Relaxed structures: amorphous SiO2/HfO2 with an oxide layer of 75% Mo and 25% Ac

Each slab has the added oxide between SiO2 below and HfO2 above. Learned potentials melted, quenched and relaxed it. DFT then relaxed only its middle, for up to 12 steps.

A slab (Ac2Hf24Mo6O117Si24), relaxed in r2SCAN:
173
Lattice="10.5 0 0 0 10.5 0 0 0 31" pbc="T T F"
O 1.223 1.496 5.505
O 0.797 4.043 5.498
O 8.543 4.627 5.474
O 10.306 6.548 5.496
O 5.775 4.204 5.735
O 3.434 2.932 5.789
O 0.224 9.252 5.834
Si 10.056 5 5.978
Si 1.808 2.898 6.114
Si 1.114 0.074 6.286
Si 7.151 4.893 6.298
O 6.842 6.506 6.33
O 2.092 7.518 6.326
O 2.669 10.062 6.34
Si 0.482 7.724 6.378
O 4.549 8.046 6.636
Si 4.738 3.371 6.692
Si 3.081 8.616 6.974
Si 5.918 7.465 7.267
O 5.706 2.26 7.462
O 10.038 4.964 7.61
O 0.391 0.531 7.655
O 7.397 4.171 7.745
O 6.677 8.809 7.749
O 8.363 1.619 7.84
O 1.788 3.089 7.752
O 4.088 4.281 7.888
O 0.072 7.45 7.954
Si 7.131 2.637 8.229
Si 9.507 0.617 8.462
O 2.691 8.867 8.539
Si 2.647 4.184 8.624
O 1.87 5.605 8.614
Si 0.286 5.98 8.634
O 5.611 6.534 8.559
O 8.942 9.605 8.567
Si 7.537 9.067 9.095
O 6.769 2.679 9.782
O 9.921 0.891 9.997
O 7.421 7.746 10.005
O 4.709 9.404 10.019
O 7.009 10.297 10.024
O 2.797 3.715 10.124
O 10.18 5.811 10.127
Si 6.217 6.633 10.091
Si 3.099 9.236 10.085
O 9.538 3.286 10.554
O 2.759 0.211 10.843
O 6.899 5.392 10.839
O 2.649 7.979 11.008
Si 5.769 10.076 11.02
O 5.017 7.012 11.068
Si 9.44 1.809 11.198
O 5.219 1.229 11.324
Si 6.593 2.274 11.306
Si 9.991 4.669 11.277
Si 2.486 4.079 11.668
O 7.939 1.492 11.762
Si 3.656 7.021 11.926
Si 3.504 1.135 11.999
O 0.921 4.338 11.971
O 3.214 5.454 12.078
O 3.008 2.641 12.264
O 6.407 3.453 12.336
Si 7.192 4.939 12.405
O 8.855 4.926 12.384
O 10.373 1.581 12.51
O 5.941 9.516 12.461
O 3.854 7.743 13.326
O 3.712 0.398 13.381
O 6.721 5.504 13.784
Hf 4.772 9.285 14.157
Mo 9.86 1.222 14.281
O 8.877 10.372 14.338
O 6.376 8.226 14.848
O 8.988 2.547 14.948
O 2.815 3.197 14.936
O 0.972 0.892 15.149
O 3.415 9.11 15.665
O 1.092 7.628 15.848
Mo 2.327 1.958 15.966
Ac 7.193 4.511 16.015
O 5.815 10.37 15.959
O 9.195 5.986 16.256
Mo 6.668 8.493 16.596
O 3.788 1.217 16.729
Mo 2.474 8.003 16.744
O 8.181 9.155 16.938
O 6.132 2.437 16.988
O 6.644 6.728 17.045
Si 5.427 0.996 17.062
O 3.593 6.622 17.142
O 1.467 2.731 17.224
O 0.937 5.82 17.894
Mo 9.683 5.889 17.934
O 5.356 8.638 17.977
O 8.807 4.28 18.2
O 5.712 4.66 18.175
O 2.064 8.904 18.211
O 5.648 0.685 18.632
Hf 5.063 6.486 18.594
O 8.902 7.307 18.751
Hf 5.914 2.949 19.233
Ac 1.971 3.921 19.448
O 3.998 2.643 19.643
O 7.813 2.158 19.766
O 3.756 5.508 19.788
O 10.373 2.555 19.891
Hf 5.394 9.442 19.905
O 10.213 5.11 20.048
O 0.268 10.295 20.02
O 6.303 7.293 20.127
O 0.456 7.786 20.095
O 7.409 9.896 20.081
O 3.604 10.483 20.07
O 3.909 7.998 20.248
Hf 9.206 8.921 20.184
O 7.27 4.482 20.309
Hf 2.045 9.072 20.402
Mo 8.985 3.621 20.474
O 5.741 2.262 21.325
Hf 3.817 1.434 21.398
O 2.011 2.334 21.424
Hf 7.336 0.979 21.479
Hf 0.327 1.181 21.509
Hf 7.23 6.155 21.497
Hf 3.591 6.4 21.567
Hf 0.255 6.466 21.581
O 8.869 7.523 21.587
O 8.981 2.458 21.93
O 1.949 5.154 21.868
O 2.011 7.669 21.925
O 5.554 10.271 21.889
O 8.999 4.986 22.035
O 9.091 10.325 21.966
O 1.913 10.363 22.024
O 5.424 5.467 22.066
O 0.233 1.03 23.648
O 3.74 1.026 23.642
O 7.245 1.027 23.642
O 3.749 6.281 23.648
O 0.243 6.282 23.656
O 7.244 6.279 23.651
O 0.241 3.756 23.846
O 3.744 3.753 23.833
O 7.243 3.752 23.842
O 0.239 9.001 23.848
O 3.74 9.001 23.841
O 7.243 8.999 23.844
Hf 1.994 4.872 24.132
Hf 5.494 4.87 24.13
Hf 8.991 4.871 24.138
Hf 1.99 10.118 24.131
Hf 5.492 10.115 24.125
Hf 8.989 10.119 24.132
Hf 0.24 2.283 25.232
Hf 3.742 2.283 25.224
Hf 7.24 2.279 25.229
Hf 0.241 7.535 25.242
Hf 3.743 7.532 25.235
Hf 7.241 7.531 25.238
O 1.989 0.991 25.599
O 5.492 0.987 25.594
O 8.987 0.988 25.605
O 2 6.24 25.607
O 5.493 6.237 25.608
O 8.991 6.239 25.613
O 1.995 3.432 25.654
O 5.489 3.429 25.655
O 8.989 3.43 25.662
O 1.991 8.683 25.662
O 5.491 8.681 25.658
O 8.989 8.682 25.666

A slab (Ac2Hf24Mo6O117Si24), relaxed in r2SCAN:
173
Lattice="10.5 0 0 0 10.5 0 0 0 31" pbc="T T F"
O 4.267 8.167 5.41
O 4.216 2.88 5.538
O 5.078 5.465 5.463
O 3.462 0.288 5.652
O 9.48 2.924 5.85
O 1.594 2.156 5.932
O 6.843 3.628 5.902
O 1.657 8.867 6.049
Si 5.203 6.975 6.089
Si 3.172 1.799 6.209
Si 5.261 3.991 6.163
O 6.788 7.422 6.191
Si 3.259 9.254 6.16
O 10.28 0.239 6.285
O 8.656 5.58 6.372
O 9.494 8.159 6.421
Si 0.085 1.847 6.481
Si 8.335 3.964 6.477
Si 0.212 9.227 6.772
Si 8.275 7.118 6.853
O 4.516 6.729 7.528
O 3.715 9.208 7.73
O 3.427 1.845 7.82
O 4.916 3.97 7.775
O 0.013 2.103 8.082
O 8.313 3.641 8.057
O 0.502 9.185 8.39
O 8.092 7.309 8.473
Si 3.869 7.798 8.528
Si 4.4 2.756 8.748
Si 9.313 2.744 8.951
O 2.362 7.375 8.956
O 5.733 1.923 9.143
Si 1.11 8.218 9.521
O 8.352 1.633 9.673
O 10.372 7.246 9.917
Si 8.751 7.419 9.949
O 4.733 7.726 9.879
O 10.035 3.782 9.967
O 3.6 3.176 10.093
Si 6.87 1.958 10.312
O 8.436 8.829 10.719
O 1.722 9.128 10.702
O 8.057 6.285 10.887
O 7.118 3.404 11.062
O 3.09 0.829 11.213
Si 2.929 2.427 11.376
Si 0.174 3.889 11.437
Si 4.404 7.477 11.447
O 6.375 0.954 11.485
O 1.365 2.796 11.53
Si 2.736 9.852 11.743
O 0.786 5.353 11.795
O 3.147 6.494 11.784
O 4.07 8.963 11.986
O 5.671 6.763 12.103
Si 7.239 6.47 12.29
Si 8.639 8.999 12.338
Si 7.84 3.617 12.52
O 9.471 3.581 12.479
O 3.686 2.908 12.736
Si 1.953 5.982 12.74
O 10.18 8.793 12.69
O 8.259 10.451 12.867
Si 6.928 0.869 13.037
O 7.409 5.076 13.097
O 7.839 7.766 13.058
O 1.985 9.88 13.163
O 7.372 2.394 13.463
O 1.403 7.23 13.666
Si 0.908 8.814 13.71
O 2.26 4.885 13.887
O 6.002 0.259 14.159
Mo 3.101 3.08 14.534
O 1.677 2.209 14.694
O 0.619 9.225 15.224
O 4.336 2.138 15.304
O 3.502 9.751 15.767
Ac 0.506 5.532 15.915
O 8.472 10.135 16.073
O 3.012 4.212 16.162
O 9.476 7.462 16.226
Ac 5.793 0.347 16.424
O 8.876 4.166 16.389
O 2.137 7.299 16.684
Mo 9.742 9.142 16.701
Mo 2.532 8.99 17
O 6.777 2.579 17.336
O 6.76 8.001 17.425
O 1.035 9.843 17.527
O 6.441 5.224 17.721
Mo 8.07 3.647 17.861
O 1.119 4.314 17.939
Mo 2.87 4.021 18.007
O 3.617 2.416 18.332
O 3.751 9.097 18.32
O 9.227 2.431 18.414
O 9.295 9.073 18.408
O 3.751 5.466 18.453
O 8.709 5.708 18.504
Mo 6.977 6.691 18.509
O 5.618 6.937 19.792
O 7.837 3.823 20.043
O 5.248 0.429 20.077
O 0.003 0.408 20.236
O 2.656 3.928 20.168
O 0.046 7.38 20.233
O 7.987 7.423 20.161
O 2.737 0.414 20.263
O 8.018 0.372 20.267
O 5.173 3.855 20.292
O 10.389 3.914 20.342
O 2.993 7.403 20.379
Hf 3.934 9.286 20.42
Hf 4.07 2.104 20.499
Hf 9.337 2.092 20.53
Hf 9.421 5.674 20.541
Hf 9.395 9.196 20.514
Hf 4.061 5.582 20.572
Hf 6.646 0.341 21.677
Hf 6.637 3.834 21.719
O 5.534 8.999 21.684
Hf 1.395 0.411 21.771
Hf 1.366 3.891 21.78
Hf 6.705 7.346 21.775
Hf 1.464 7.404 21.751
O 0.284 2.135 22.033
O 5.547 2.069 21.968
O 5.543 5.678 22.011
O 0.32 9.139 21.999
O 8.098 5.618 22.121
O 0.344 5.679 22.052
O 2.836 2.184 22.164
O 8.062 2.188 22.163
O 2.833 5.57 22.207
O 8.069 9.076 22.175
O 2.838 9.204 22.191
O 1.687 0.387 23.859
O 6.936 0.384 23.86
O 1.686 3.885 23.861
O 6.934 3.886 23.861
O 1.686 7.386 23.859
O 6.937 7.382 23.859
O 4.214 0.386 24.06
O 9.466 0.383 24.059
O 4.214 3.888 24.059
O 9.464 3.88 24.06
O 4.215 7.386 24.058
O 9.465 7.383 24.057
Hf 3.104 2.137 24.344
Hf 8.353 2.131 24.345
Hf 3.103 5.638 24.345
Hf 8.354 5.632 24.344
Hf 3.104 9.135 24.344
Hf 8.354 9.134 24.344
Hf 0.442 0.381 25.447
Hf 5.689 0.384 25.447
Hf 0.44 3.88 25.447
Hf 5.689 3.886 25.448
Hf 0.439 7.382 25.446
Hf 5.691 7.384 25.446
O 1.738 2.133 25.817
O 6.984 2.133 25.816
O 1.738 5.636 25.818
O 6.988 5.637 25.819
O 1.738 9.133 25.817
O 6.986 9.137 25.816
O 4.544 2.138 25.872
O 9.796 2.131 25.872
O 4.546 5.638 25.871
O 9.797 5.632 25.869
O 4.546 9.134 25.871
O 9.796 9.132 25.871

A slab (Ac2Hf24Mo6O117Si24), relaxed in r2SCAN:
173
Lattice="10.5 0 0 0 10.5 0 0 0 31" pbc="T T F"
O 6.141 0.869 5.433
O 5.346 5.989 5.612
O 4.824 8.987 5.554
O 8.602 1.873 5.72
O 6.362 3.542 5.66
O 3.577 0.885 6.054
Si 7.016 2.098 6.06
Si 4.957 0.007 6.161
O 0.947 1.643 6.194
O 10.083 3.88 6.183
O 9.335 6.486 6.244
Si 5.143 7.518 6.221
O 1.465 5.712 6.288
Si 9.977 2.309 6.529
Si 5.979 4.816 6.59
Si 10.425 5.354 6.74
O 6.708 7.78 6.702
O 1.809 9.721 6.846
Si 2.174 0.802 6.874
Si 7.979 6.825 7.12
O 3.753 7.246 7.084
O 7.331 5.355 7.309
Si 2.366 6.455 7.438
O 6.782 2.084 7.673
O 5.356 10.391 7.759
O 5.014 4.557 7.87
O 1.222 7.476 7.984
O 9.706 1.882 8.076
Si 1.21 9.049 8.193
O 10.347 5.186 8.355
O 8.545 7.534 8.439
Si 6.513 0.741 8.53
O 2.41 1.189 8.47
O 10.334 9.829 8.469
O 7.905 10.429 8.549
O 2.702 5.34 8.565
Si 9.359 0.531 8.91
Si 4.13 4.897 9.186
Si 3.115 0.006 9.57
O 1.867 9.503 9.6
O 4.219 9.222 9.69
Si 9.912 4.792 9.875
O 4.58 6.354 9.87
O 6.104 1.204 10.003
Si 8.934 7.532 10.04
O 9.024 3.454 10.097
O 4.076 3.626 10.157
O 9.433 0.872 10.469
O 8.944 5.964 10.454
Si 4.13 7.79 10.558
O 10.407 8.034 10.601
O 3.432 1 10.756
O 0.74 4.583 10.81
O 7.765 8.373 10.79
Si 9.109 2.276 11.211
O 2.625 7.64 11.157
Si 3.765 2.5 11.291
Si 6.34 1.332 11.613
O 5.258 8.024 11.701
Si 1.148 8.104 11.696
Si 6.673 8.746 11.937
O 7.695 2.133 11.964
O 2.438 2.91 12.074
Si 1.019 3.641 12.124
O 5.101 2.216 12.171
O 10.318 2.558 12.224
O 6.472 10.324 12.165
O 1.153 9.54 12.497
O 0.876 7.05 12.892
O 6.558 5.347 13.088
O 7.284 8.133 13.329
O 0.964 4.466 13.489
O 3.74 4.94 13.455
O 9.277 5.816 13.621
Si 0.402 5.907 13.896
Mo 7.574 6.407 13.898
Mo 1.543 10.007 14.325
O 3.225 9.984 14.461
O 1.006 1.071 14.874
Mo 4.009 4.834 15.129
O 8.361 9.963 15.302
O 5.494 3.926 15.439
O 0.731 6.104 15.434
O 0.899 8.806 15.485
O 7.321 6.255 15.596
O 4.191 6.59 15.742
O 2.704 3.938 15.921
O 8.717 2.245 15.994
Mo 8.376 0.576 16.583
Hf 1.155 7.303 16.947
Ac 7.395 4.121 16.994
Ac 0.853 2.771 17.095
O 2.73 8.706 17.442
O 6.813 0.591 17.477
O 9.822 0.34 17.627
O 9.766 4.517 17.744
Hf 4.366 7.201 17.667
O 2.675 6.19 17.901
O 2.669 0.899 17.961
O 5.861 5.936 17.961
O 10.109 7.234 18.005
Mo 2.847 9.941 18.821
O 4.688 9.211 18.895
O 1.716 4.166 19.322
Hf 9.604 5.723 19.341
O 1.074 9.507 19.29
O 0.641 1.856 19.397
O 7.721 4.406 19.389
O 4.757 1.498 19.525
O 8.124 9.656 19.488
O 8.097 1.73 19.571
Hf 6.436 0.448 19.658
O 7.915 6.861 19.692
Hf 9.765 0.427 19.802
O 4.348 4.401 19.763
O 4.276 6.834 19.762
O 1.104 6.528 19.924
Hf 6.183 5.638 20.008
Mo 2.725 5.488 20.111
O 2.947 9.576 20.773
O 9.85 4.264 20.864
Hf 4.602 2.783 21.038
Hf 1.005 2.982 21.021
Hf 8.07 3.138 21.049
Hf 8.075 8.348 21.041
Hf 0.966 8.225 21.098
Hf 4.556 8.383 21.118
O 6.213 9.518 21.122
O 9.896 9.536 21.274
O 6.272 4.164 21.389
O 6.373 1.667 21.499
O 2.768 1.957 21.521
O 9.768 7.068 21.51
O 9.791 1.752 21.551
O 2.543 4.571 21.603
O 6.211 7.019 21.551
O 2.778 7.093 21.593
O 1.026 2.939 23.204
O 4.52 2.942 23.202
O 8.028 2.939 23.201
O 1.025 8.189 23.199
O 4.52 8.191 23.199
O 8.027 8.189 23.196
O 1.029 0.412 23.394
O 4.528 0.416 23.393
O 8.029 0.414 23.395
O 1.03 5.661 23.395
O 4.527 5.665 23.394
O 8.03 5.663 23.388
Hf 2.777 1.533 23.686
Hf 6.279 1.531 23.685
Hf 9.78 1.531 23.686
Hf 2.778 6.782 23.685
Hf 6.28 6.781 23.68
Hf 9.78 6.78 23.682
Hf 1.029 4.196 24.788
Hf 4.528 4.199 24.785
Hf 8.03 4.197 24.782
Hf 1.028 9.444 24.784
Hf 4.527 9.448 24.783
Hf 8.029 9.443 24.782
O 6.278 8.155 25.148
O 2.779 0.097 25.213
O 6.278 0.095 25.212
O 9.779 0.094 25.213
O 2.777 2.906 25.158
O 6.277 2.906 25.153
O 9.779 2.903 25.157
O 2.781 5.348 25.215
O 6.281 5.347 25.209
O 9.777 5.346 25.211
O 2.776 8.155 25.154
O 9.777 8.152 25.151

A slab (Ac2Hf24Mo6O117Si24), relaxed in r2SCAN:
173
Lattice="10.5 0 0 0 10.5 0 0 0 31" pbc="T T F"
O 1.266 4.502 5.489
O 0.423 7.21 5.597
O 9.204 5.132 5.666
O 2.024 1.841 5.814
O 6.231 4.824 5.854
O 7.524 7.031 5.922
O 1.295 9.807 5.882
O 9.134 9.117 6.037
O 6.347 9.361 6.003
Si 0.225 5.643 6.053
O 3.734 3.728 6.198
Si 2.143 3.384 6.318
Si 7.704 5.474 6.26
Si 0.193 8.676 6.322
O 3.873 10.435 6.406
Si 2.305 0.413 6.548
Si 7.675 8.526 6.484
Si 4.957 4.532 6.882
Si 5.14 9.681 7.079
O 4.251 5.845 7.521
O 0.579 5.734 7.647
O 7.866 5.01 7.809
O 4.654 8.32 7.818
O 1.551 3.405 7.86
O 0.396 8.59 7.914
O 2.048 0.667 8.131
O 5.615 3.677 8.099
O 7.579 8.41 8.109
O 5.914 10.472 8.281
O 7.849 2.363 8.548
Si 7.139 3.821 8.628
Si 4.088 7.032 8.608
Si 1.022 4.642 8.772
O 2.556 7.418 8.958
Si 7.001 9.549 9.104
Si 1.189 8.236 9.262
O 8.23 10.495 9.522
Si 2.135 0.609 9.75
O 10.211 4.705 9.751
Si 7.755 1.486 9.911
O 2.229 4.839 9.864
O 4.871 6.586 9.945
O 3.63 1.087 10.15
O 0.16 7.382 10.147
O 1.737 9.54 10.108
O 7.14 4.25 10.179
O 6.418 8.866 10.44
O 6.25 1.403 10.507
O 1.115 1.521 10.631
Si 10.158 5.992 10.796
O 8.773 2.043 10.989
Si 4.807 1.323 11.268
O 8.642 6.146 11.299
Si 2.148 4.869 11.508
Si 7.534 4.979 11.559
Si 4.856 6.364 11.55
O 0.776 5.644 11.921
Si 5.871 9.138 11.923
O 3.458 5.697 12.003
O 4.769 10.315 11.997
O 6.158 5.618 12.097
Si 1.259 1.984 12.213
O 2.074 3.418 12.185
O 4.908 7.848 12.256
O 4.674 2.425 12.372
Si 8.765 2.466 12.537
O 8.192 3.976 12.632
O 10.319 2.293 12.93
O 7.026 9.479 12.989
O 2.116 0.955 13.081
O 0.22 8.943 13.05
O 7.698 1.568 13.355
Ac 2.679 8.97 13.358
Si 7.416 0.156 14.079
O 1.817 6.758 14.28
Ac 3.84 2.316 14.651
Mo 10.111 8.898 14.692
O 8.864 10.271 14.688
O 9.313 7.43 14.848
O 3.897 10.329 14.938
O 4.857 7.913 15.075
O 6.317 0.271 15.236
O 5.199 4.447 15.248
O 2.324 4.048 15.273
O 10.223 5.031 15.495
Mo 1.397 5.54 15.503
O 1.286 9.15 15.518
Mo 5.024 9.339 15.986
O 7.447 4.515 16.688
Mo 5.584 4.406 16.944
O 9.737 9.254 16.857
O 1.993 1.199 16.985
O 9.974 2.904 16.958
O 6.781 8.885 17.016
O 1.726 6.183 17.111
O 4.878 2.808 17.245
O 3.842 9.274 17.275
Mo 9.168 4.481 17.443
O 4.837 5.952 17.54
Hf 1.494 9.843 17.552
O 9.652 6.159 17.735
Mo 8.277 9.452 17.845
O 8.107 0.602 18.346
Hf 0.903 2.263 18.318
O 0.1 0.415 18.624
O 0.408 4.283 18.792
O 1.428 8.234 18.838
O 8.421 3.986 18.982
Hf 0.96 6.257 19.148
O 5.854 4.371 19.19
O 2.573 10.383 19.329
O 5.727 10.405 19.332
O 2.643 2.593 19.361
O 8.895 8.738 19.358
O 2.82 5.512 19.553
Hf 4.879 6.168 19.618
Hf 4.14 1.026 19.701
O 6.458 7.382 19.98
Hf 9.282 0.682 20.298
O 10.461 2.275 20.313
O 9.631 6.208 20.264
O 4.047 7.895 20.457
Hf 9.555 4.106 20.723
Hf 2.37 8.934 20.733
O 7.91 2.167 20.829
Hf 2.812 3.937 20.826
Hf 5.906 9.065 20.79
Hf 6.388 3.445 20.898
O 4.563 2.471 20.988
O 1.066 7.426 21.15
Hf 9.693 7.996 21.144
O 0.352 9.966 21.224
O 0.949 4.673 21.363
O 4.508 5.023 21.361
O 7.862 9.891 21.352
O 4.142 10.27 21.37
O 7.744 4.844 21.451
O 2.544 3.671 22.997
O 6.048 3.662 23.001
O 9.544 3.666 22.998
O 2.539 8.917 22.997
O 6.045 8.913 23.003
O 9.536 8.916 23.001
O 2.544 0.941 23.199
O 6.045 0.938 23.206
O 9.542 0.941 23.201
O 2.542 6.193 23.183
O 6.041 6.187 23.191
O 9.539 6.191 23.187
Hf 0.791 5.076 23.476
Hf 4.29 5.074 23.481
Hf 7.791 5.072 23.481
Hf 0.791 10.327 23.487
Hf 4.292 10.327 23.493
Hf 7.793 10.324 23.494
Hf 2.545 2.413 24.583
Hf 6.046 2.409 24.588
Hf 9.546 2.412 24.585
Hf 2.54 7.657 24.577
Hf 6.042 7.654 24.581
Hf 9.54 7.655 24.58
O 0.793 3.701 24.949
O 0.795 1.261 25.014
O 4.294 1.261 25.02
O 7.796 1.259 25.022
O 4.292 3.7 24.953
O 7.796 3.699 24.956
O 0.792 6.505 25.003
O 4.289 6.505 25.007
O 7.791 6.503 25.008
O 0.787 8.946 24.952
O 4.287 8.945 24.955
O 7.79 8.943 24.961

A slab (Ac2Hf24Mo6O117Si24), relaxed in r2SCAN:
173
Lattice="10.5 0 0 0 10.5 0 0 0 31" pbc="T T F"
O 4.432 2.27 5.401
O 1.666 3.479 5.517
O 6.175 0.134 5.686
O 9.395 3.806 5.745
O 7.003 2.709 5.818
Si 5.783 1.675 6.128
Si 3.135 2.977 6.133
O 8.606 9.774 6.069
O 6.801 7.912 6.342
O 7.207 5.324 6.361
O 0.163 8.031 6.392
Si 0.353 3.848 6.469
Si 7.929 3.869 6.471
Si 7.053 9.508 6.512
O 0.58 0.2 6.626
O 3.737 4.37 6.699
O 2.503 6.864 6.845
Si 10.016 9.482 6.809
O 2.725 1.775 7.139
O 0.433 5.36 7.085
Si 6.63 6.561 7.247
Si 0.928 6.899 7.298
Si 3.577 5.791 7.444
O 5.041 6.431 7.536
Si 1.262 1.297 7.629
O 0.365 2.667 7.615
O 5.627 1.62 7.762
O 8.175 3.65 8.058
O 6.676 9.743 8.085
O 9.646 9.429 8.377
O 7.392 6.573 8.692
Si 6.426 0.661 8.82
O 2.892 5.455 8.876
O 0.65 7.372 8.854
O 1.536 0.612 9.057
O 7.923 1.244 9.082
Si 8.06 2.836 9.423
Si 10.247 8.491 9.583
O 5.34 0.374 9.989
O 6.72 3.307 10.16
O 5.02 5.35 10.348
Si 7.641 6.981 10.258
O 9.333 2.931 10.407
Si 3.397 5.129 10.39
O 9.096 7.692 10.382
Si 1.468 0.285 10.608
O 3.804 8.538 10.668
O 0.627 9.39 10.65
O 3.029 3.693 10.964
O 6.66 8.1 10.952
Si 4.396 10.013 10.957
Si 6.216 4.545 11.114
O 7.468 5.627 11.143
O 3.009 0.358 11.237
O 0.839 1.519 11.421
O 2.76 6.265 11.407
Si 9.95 2.297 11.735
Si 3.404 7.596 11.992
O 5.3 9.887 12.321
O 5.694 3.869 12.447
Si 6.054 8.405 12.427
O 9.078 1.176 12.556
Ac 3.8 2.553 12.8
O 10.275 3.508 12.75
O 4.836 7.378 12.758
O 2.407 8.456 12.959
O 7.188 8.412 13.578
O 0.436 10.064 13.616
Si 9.668 0.557 13.956
Si 1.782 9.331 14.154
Si 0.315 3.327 14.262
O 1.906 3.486 14.294
O 2.841 6.008 14.399
O 10.332 1.846 14.792
O 4.412 3.697 14.945
O 2.821 10.362 14.913
O 8.618 10.459 14.98
O 9.991 4.423 15.186
Mo 3.183 4.786 15.515
Mo 7.155 8.444 15.481
O 1.453 8.564 15.578
O 6.355 6.914 15.798
O 6.059 9.687 16.096
O 8.582 8.389 16.446
O 1.823 4.104 16.771
O 4.08 5.638 16.835
Mo 2.372 9.739 16.806
O 6.7 1.76 16.86
O 1.779 1.266 16.981
Mo 9.475 4.583 16.951
O 7.71 4.748 17.048
O 4.081 0.344 17.286
Ac 9.341 0.419 17.328
O 10.188 5.961 17.573
O 3.322 8.497 17.631
Mo 5.807 0.584 17.727
Hf 5.891 5.785 17.712
O 10.084 3.045 17.764
O 0.933 9.564 17.849
Mo 2.107 2.773 18.006
O 3.765 2.78 18.183
O 6.759 7.365 18.326
O 7.103 10.019 18.363
O 5.917 4.347 19.163
O 5.748 1.481 19.437
O 1.601 4.066 19.444
O 4.699 6.428 19.377
O 1.268 1.6 19.46
O 9.195 9.59 19.561
O 8.753 1.754 19.664
O 8.749 4.342 19.675
O 1.748 6.92 19.678
Hf 3.554 8.003 19.729
O 9.057 7.143 19.839
Hf 7.418 8.382 19.827
Hf 7.138 3.104 20.048
Hf 10.389 3.144 20.039
O 5.065 9.299 20.094
Hf 0.28 8.332 20.176
O 2.182 9.435 20.262
Hf 5.227 5.527 21.142
Hf 5.453 0.423 21.209
Hf 8.896 0.397 21.216
Hf 1.748 0.608 21.193
Hf 1.904 5.517 21.162
Hf 8.782 5.727 21.226
O 3.597 4.478 21.366
O 7.228 9.803 21.355
O 7.016 4.469 21.531
O 0.069 4.57 21.455
O 7.019 7.042 21.47
O 3.616 1.287 21.578
O 3.604 7.082 21.625
O 0.103 9.819 21.583
O 7.033 1.8 21.676
O 0.029 1.868 21.672
O 0.149 7.068 21.735
O 1.831 0.628 23.32
O 5.333 0.632 23.32
O 8.839 0.628 23.32
O 1.83 5.878 23.321
O 5.329 5.881 23.319
O 8.839 5.88 23.32
O 1.831 3.156 23.516
O 5.327 3.159 23.513
O 8.828 3.157 23.518
O 1.827 8.406 23.519
O 5.327 8.408 23.516
O 8.825 8.405 23.518
Hf 0.079 2.043 23.803
Hf 3.578 2.045 23.803
Hf 7.077 2.047 23.804
Hf 0.076 7.293 23.806
Hf 3.576 7.296 23.805
Hf 7.075 7.295 23.806
Hf 1.83 4.63 24.905
Hf 5.328 4.631 24.903
Hf 8.831 4.63 24.904
Hf 1.828 9.881 24.905
Hf 5.328 9.881 24.905
Hf 8.828 9.88 24.905
O 0.08 0.673 25.278
O 3.578 0.676 25.276
O 7.08 0.675 25.274
O 0.08 3.484 25.327
O 3.58 3.484 25.329
O 7.076 3.485 25.329
O 0.081 5.925 25.28
O 3.578 5.926 25.278
O 7.079 5.924 25.275
O 0.075 8.733 25.33
O 3.579 8.736 25.331
O 7.074 8.734 25.333
